Relaxed structures from a DFT study of the gas-phase abstraction InCl3 + CH3 → InCl2 + CH3Cl

They can include metastable forms and fragments. Learned potentials proposed many of the starting structures.

A free molecule (2 Cl and 1 In atoms, doublet), relaxed in ωB97X-D3(BJ):
3
pbc="F F F"
In -0.431 0.667 -0.115
Cl 1.678 0.756 0.887
Cl -1.247 -1.422 -0.771

The reactants' complex (1 C, 3 Cl, 3 H and 1 In atoms, doublet), relaxed in ωB97X-D3(BJ):
8
pbc="F F F"
In 0.096 -0.225 -1.199
Cl -0.483 1.897 -1.881
Cl 2.321 -0.816 -1.146
Cl -1.495 -1.888 -1.249
C -0.102 0.241 1.279
H -1.162 0.514 1.266
H 0.646 1.039 1.313
H 0.18 -0.761 1.616
